Relaxed structures from a DFT study of interstitial Na at the antiphase boundary on (110) in GaAs (F-43m); after sliding sideways from the ideal structure

They can include metastable forms, forms that only their symmetry keeps from distorting, and reference structures, such as a clean host or a free molecule. Many lattices were held, and may come from another functional. Learned potentials proposed many of the starting structures, and made any amorphous part.

A periodic cell with the fault and a point defect at one site (108 As, 108 Ga and 1 Na atoms, charge +1), relaxed in r2SCAN:
217
Lattice="0 11.3437 0 -12.0318 0 0 0 0 36.1827" pbc="T T T"
Ga -10.028 2.995 0.944
Ga -6.016 2.995 0.943
Ga -2.008 2.996 0.943
As -8.023 4.409 0.935
As -4.012 4.411 0.938
As -0.001 4.409 0.934
Ga -10.028 8.669 0.937
Ga -6.018 8.666 0.944
Ga -2.007 8.667 0.943
As -8.023 10.083 0.939
As -4.013 10.08 0.936
As -0.002 10.083 0.938
Ga -8.02 0.161 2.927
Ga -4.011 0.153 2.925
Ga -0.004 0.161 2.926
Ga -8.018 5.827 2.923
Ga -4.011 5.826 2.929
Ga -0.005 5.827 2.922
As -10.027 7.238 2.949
As -10.028 1.573 2.961
As -6.013 1.572 2.958
As -2.01 1.573 2.958
As -6.016 7.242 2.959
As -2.007 7.242 2.959
As -8.016 4.41 4.922
As -4.011 4.426 4.939
As -0.005 4.411 4.922
Ga -10.026 8.723 4.898
Ga -6.014 8.684 4.946
Ga -2.007 8.684 4.947
As -8.012 10.104 4.936
As -4.01 10.089 4.928
As -0.009 10.104 4.936
Ga -10.027 3.004 4.96
Ga -6.005 3.005 4.953
Ga -2.016 3.006 4.953
As -10.026 1.481 6.928
As -6.004 1.473 6.918
As -2.015 1.473 6.918
As -10.024 7.208 6.883
As -5.994 7.183 6.935
As -2.024 7.183 6.935
Ga -8.018 0.03 7.04
Ga -4.01 0.005 7.03
Ga -0.001 0.029 7.041
Ga -7.953 5.697 6.995
Ga -4.009 5.707 7.032
Ga -0.063 5.698 6.996
Ga -7.859 4.111 8.924
Ga -0.157 4.113 8.923
Ga -4.008 4.233 8.941
Ga -8.002 9.895 8.946
Ga -4.01 9.879 8.946
Ga -0.016 9.894 8.946
As -10.025 2.724 9.039
Na -10.02 5.582 8.996
As -5.93 2.672 9.055
As -2.086 2.673 9.055
As -6.013 8.421 9.054
As -2.006 8.421 9.053
As -10.025 8.466 9.066
Ga -10.025 1.232 11.037
Ga -6.006 6.913 11.031
Ga -2.013 6.913 11.03
Ga -6.006 1.203 11.071
Ga -2.011 1.203 11.069
As -8.011 5.495 11.059
As -4.009 5.489 11.053
As -0.009 5.495 11.058
As -4.009 11.136 11.063
As -12.028 11.161 11.055
As -8.022 11.161 11.055
Ga -10.026 7.014 11.211
As -10.025 2.673 13.031
As -6.012 2.675 13.038
As -2.006 2.674 13.038
As -6.014 8.339 13.038
As -2.005 8.338 13.038
Ga -12.03 4.087 13.068
Ga -8.02 4.087 13.069
Ga -4.009 4.094 13.065
As -10.025 8.417 13.149
Ga -7.988 9.791 13.081
Ga -4.009 9.752 13.077
Ga -0.031 9.791 13.081
Ga -10.025 1.26 15.056
Ga -6.008 1.263 15.065
Ga -2.011 1.263 15.064
As -8.017 5.504 15.064
As -4.009 5.509 15.06
As -0.002 5.504 15.063
Ga -10.025 6.909 15.106
Ga -6.015 6.924 15.059
Ga -2.004 6.924 15.059
As -8.013 11.195 15.075
As -4.01 11.182 15.063
As -0.006 11.196 15.075
As -10.026 2.673 17.062
As -6.012 2.678 17.068
As -2.009 2.677 17.067
Ga -8.02 4.088 17.071
Ga -4.01 4.097 17.07
Ga 0 4.087 17.07
As -10.027 8.349 17.085
As -6.015 8.344 17.062
As -2.006 8.344 17.061
Ga -8.018 9.763 17.072
Ga -4.011 9.763 17.067
Ga -0.004 9.763 17.071
Ga -10.027 1.253 19.076
Ga -6.015 1.254 19.079
Ga -2.007 1.253 19.078
As -8.021 5.511 19.061
As -4.011 5.514 19.061
As 0 5.509 19.06
Ga -10.027 6.924 19.092
Ga -6.017 6.927 19.078
Ga -2.005 6.926 19.077
As -8.021 11.183 19.062
As -4.011 11.181 19.06
As -0.001 11.182 19.062
As -10.027 2.674 21.082
As -6.015 2.675 21.084
As -2.007 2.675 21.083
Ga -8.021 4.089 21.059
Ga -4.011 4.091 21.059
Ga -0.001 4.089 21.059
As -10.027 8.348 21.092
As -6.017 8.347 21.084
As -2.006 8.347 21.083
Ga -8.022 9.762 21.061
Ga -4.011 9.761 21.059
Ga -0.001 9.762 21.062
Ga -10.028 1.233 23.083
Ga -6.017 1.232 23.084
Ga -2.007 1.232 23.083
As -8.022 5.494 23.056
As -4.012 5.495 23.056
As -0.001 5.494 23.056
Ga -10.028 6.903 23.088
Ga -6.017 6.903 23.083
Ga -2.006 6.904 23.083
As -8.022 11.168 23.057
As -4.012 11.167 23.056
As -0.001 11.168 23.057
As -10.028 2.756 25.044
As -6.017 2.755 25.045
As -2.008 2.756 25.045
As -10.028 8.427 25.047
As -6.018 8.427 25.045
As -2.007 8.427 25.044
Ga -8.022 4.209 25.152
Ga -4.013 4.209 25.152
Ga -0.002 4.208 25.152
Ga -8.023 9.881 25.153
Ga -4.013 9.881 25.152
Ga -0.002 9.88 25.153
Ga -8.023 0.042 27.039
Ga -4.013 0.042 27.038
Ga -0.002 0.042 27.038
Ga -8.023 5.714 27.039
Ga -4.013 5.714 27.039
Ga -0.002 5.714 27.038
As -10.029 1.495 27.145
As -6.018 1.495 27.145
As -2.008 1.495 27.145
As -10.029 7.167 27.146
As -6.018 7.167 27.145
As -2.007 7.167 27.145
Ga -10.029 3.019 29.107
Ga -6.018 3.018 29.107
Ga -2.008 3.019 29.107
As -8.023 4.427 29.133
As -4.013 4.427 29.134
As -0.003 4.427 29.133
Ga -10.029 8.691 29.107
Ga -6.018 8.69 29.107
Ga -2.008 8.691 29.107
As -8.024 10.099 29.134
As -4.013 10.099 29.133
As -0.002 10.099 29.133
Ga -8.024 0.162 31.131
Ga -4.013 0.161 31.13
Ga -0.003 0.162 31.13
As -10.029 1.577 31.106
As -6.018 1.576 31.106
As -2.008 1.577 31.106
Ga -8.024 5.833 31.13
Ga -4.013 5.833 31.131
Ga -0.003 5.833 31.129
As -10.029 7.248 31.105
As -6.018 7.248 31.106
As -2.008 7.248 31.106
Ga -10.029 2.998 33.112
Ga -6.018 2.997 33.112
Ga -2.008 2.998 33.112
As -8.023 4.412 33.127
As -4.013 4.412 33.128
As -0.002 4.412 33.127
Ga -10.029 8.671 33.11
Ga -6.018 8.669 33.111
Ga -2.007 8.67 33.111
As -8.023 10.084 33.128
As -4.013 10.084 33.127
As -0.002 10.085 33.128
Ga -8.023 0.16 35.12
Ga -4.013 0.159 35.119
Ga -0.002 0.161 35.119
As -10.028 1.576 35.124
As -6.017 1.576 35.124
As -2.008 1.576 35.124
Ga -8.023 5.832 35.118
Ga -4.012 5.833 35.12
Ga -0.002 5.833 35.117
As -10.028 7.248 35.12
As -6.018 7.248 35.123
As -2.007 7.249 35.123

A periodic cell with the fault and a point defect at one site (108 As, 108 Ga and 1 Na atoms, charge +1), relaxed in r2SCAN:
217
Lattice="0 11.3437 0 -12.0318 0 0 0 0 36.1827" pbc="T T T"
Ga -10.024 2.995 0.929
Ga -6.018 2.992 0.939
Ga -2.012 2.995 0.929
As -8.022 4.409 0.932
As -4.014 4.409 0.932
As -0.002 4.407 0.923
Ga -10.025 8.673 0.938
Ga -6.018 8.664 0.936
Ga -2.011 8.673 0.938
As -8.019 10.083 0.932
As -4.017 10.083 0.932
As -0.002 10.084 0.934
Ga -8.012 0.148 2.928
Ga -4.024 0.148 2.928
Ga -0.002 0.152 2.928
As -10.022 1.561 2.939
As -2.014 1.56 2.938
Ga -8.019 5.825 2.921
Ga -4.017 5.825 2.92
Ga -0.002 5.875 2.869
As -6.018 1.575 2.961
As -6.018 7.241 2.952
As -10.016 7.254 2.958
As -2.021 7.254 2.958
Ga -9.968 3.006 4.908
Ga -2.07 3.005 4.907
As -8.005 4.443 4.943
As -4.031 4.443 4.943
As -0.003 4.476 4.886
As -8.012 10.082 4.932
As -4.024 10.082 4.931
As -0.002 10.08 4.926
Ga -6.018 3.009 4.956
Ga -10.021 8.681 4.963
Ga -6.018 8.657 4.957
Ga -2.014 8.681 4.963
As -9.925 1.41 6.94
As -2.114 1.407 6.94
As -6.018 1.507 6.943
Na -0.007 2.925 6.994
As -10.007 7.185 6.952
As -6.017 7.162 6.95
As -2.028 7.185 6.952
Ga -0.002 11.296 7.045
Ga -8.017 5.701 7.06
Ga -4.017 5.701 7.061
Ga -0.001 5.79 7.067
Ga -7.931 11.299 7.058
Ga -4.107 11.297 7.058
Ga -8.011 4.211 8.959
Ga -4.023 4.211 8.959
Ga -8.002 9.859 8.986
Ga -4.032 9.858 8.987
Ga -0.001 9.867 8.981
As -10.008 2.75 9.076
As -6.017 2.744 9.062
As -2.026 2.749 9.076
Ga 0 4.366 9.124
As -10.02 8.425 9.068
As -6.017 8.388 9.077
As -2.013 8.425 9.068
Ga -10.024 1.228 11.048
Ga -6.016 1.234 11.042
Ga -2.008 1.228 11.048
As -8.021 5.482 11.063
As -4.011 5.482 11.063
Ga -9.99 6.933 11.059
Ga -6.016 6.888 11.054
Ga -2.042 6.933 11.059
As -8.018 11.165 11.062
As -4.014 11.165 11.062
As 0 11.167 11.06
As 0 5.57 11.182
As -10.022 2.667 13.043
As -6.015 2.672 13.038
As -2.008 2.667 13.043
As -6.015 8.344 13.037
Ga -8.02 4.087 13.075
Ga -4.01 4.088 13.075
Ga 0.001 4.067 13.12
As -10.018 8.36 13.052
As -2.012 8.36 13.052
Ga -8.012 9.77 13.076
Ga -4.018 9.77 13.076
Ga 0.001 9.766 13.07
Ga -10.024 1.25 15.063
Ga -2.005 1.25 15.062
Ga -6.014 1.259 15.061
As -12.031 5.513 15.084
As -8.019 5.508 15.063
As -4.01 5.509 15.063
Ga -10.022 6.926 15.061
Ga -6.015 6.926 15.056
Ga -2.008 6.926 15.061
As -12.03 11.18 15.064
As -8.016 11.184 15.068
As -4.013 11.184 15.068
As -10.024 2.673 17.063
As -6.014 2.676 17.063
As -2.004 2.673 17.063
Ga -12.03 4.088 17.08
Ga -8.02 4.09 17.067
Ga -4.009 4.091 17.067
As -10.024 8.345 17.063
As -6.014 8.343 17.061
As -2.005 8.345 17.063
Ga -12.03 9.759 17.065
Ga -8.018 9.761 17.067
Ga -4.011 9.761 17.067
Ga -10.025 1.251 19.074
Ga -6.014 1.254 19.074
Ga -2.004 1.252 19.074
As -12.03 5.511 19.066
As -8.02 5.51 19.058
As -4.009 5.51 19.058
Ga -10.024 6.925 19.075
Ga -6.014 6.925 19.074
Ga -2.004 6.925 19.075
As -12.03 11.181 19.057
As -8.019 11.181 19.058
As -4.01 11.182 19.058
As -10.025 2.674 21.08
As -6.015 2.675 21.08
As -2.004 2.674 21.08
Ga -12.03 4.088 21.06
Ga -8.02 4.089 21.055
Ga -4.009 4.089 21.055
As -10.025 8.347 21.081
As -6.015 8.346 21.08
As -2.004 8.347 21.081
Ga -8.02 9.761 21.056
Ga -4.01 9.761 21.055
Ga 0.001 9.762 21.055
Ga -10.026 1.232 23.078
Ga -6.015 1.232 23.079
Ga -2.005 1.232 23.078
As -8.021 5.495 23.052
As -4.009 5.495 23.052
As 0.001 5.496 23.055
Ga -10.026 6.904 23.079
Ga -6.015 6.903 23.078
Ga -2.005 6.904 23.079
As -8.02 11.167 23.052
As -4.01 11.167 23.052
As 0.001 11.167 23.053
As -10.026 2.756 25.04
As -6.016 2.756 25.04
As -2.005 2.756 25.04
As -10.026 8.428 25.041
As -6.016 8.427 25.04
As -2.005 8.428 25.041
Ga -8.021 4.209 25.147
Ga -4.01 4.21 25.147
Ga 0 4.209 25.149
Ga -8.021 9.881 25.147
Ga -4.011 9.881 25.147
Ga 0 9.881 25.147
Ga -8.021 0.042 27.033
Ga -4.011 0.042 27.033
Ga 0 0.042 27.033
Ga -8.022 5.714 27.033
Ga -4.011 5.714 27.033
Ga 0 5.714 27.033
As -10.027 1.495 27.14
As -6.016 1.496 27.141
As -2.006 1.495 27.14
As -10.027 7.167 27.141
As -6.016 7.167 27.14
As -2.006 7.167 27.141
Ga -10.027 3.019 29.1
Ga -6.017 3.019 29.101
Ga -2.006 3.019 29.1
As -8.022 4.428 29.129
As -4.012 4.428 29.129
As -0.001 4.428 29.128
Ga -10.027 8.691 29.102
Ga -6.017 8.691 29.101
Ga -2.006 8.691 29.101
As -8.022 10.1 29.129
As -4.012 10.099 29.129
As -0.001 10.099 29.128
Ga -8.022 0.161 31.125
Ga -4.012 0.161 31.125
Ga -0.001 0.161 31.124
As -10.028 1.576 31.099
As -6.017 1.576 31.101
As -2.007 1.576 31.099
Ga -8.023 5.834 31.124
Ga -4.012 5.834 31.124
Ga -0.001 5.835 31.122
As -10.028 7.249 31.101
As -6.017 7.248 31.1
As -2.007 7.249 31.101
Ga -10.028 2.999 33.102
Ga -6.018 2.998 33.105
Ga -2.007 2.999 33.102
As -8.023 4.413 33.122
As -4.012 4.413 33.122
As -0.002 4.413 33.12
Ga -10.028 8.67 33.106
Ga -6.018 8.668 33.105
Ga -2.007 8.67 33.106
As -8.022 10.084 33.123
As -4.013 10.084 33.123
As -0.002 10.084 33.123
Ga -8.022 0.161 35.113
Ga -4.014 0.161 35.113
Ga -0.002 0.161 35.113
As -10.028 1.576 35.113
As -6.018 1.577 35.118
As -2.007 1.576 35.113
Ga -8.023 5.832 35.113
Ga -4.012 5.832 35.113
Ga -0.002 5.836 35.107
As -10.028 7.25 35.121
As -6.018 7.246 35.117
As -2.008 7.25 35.12
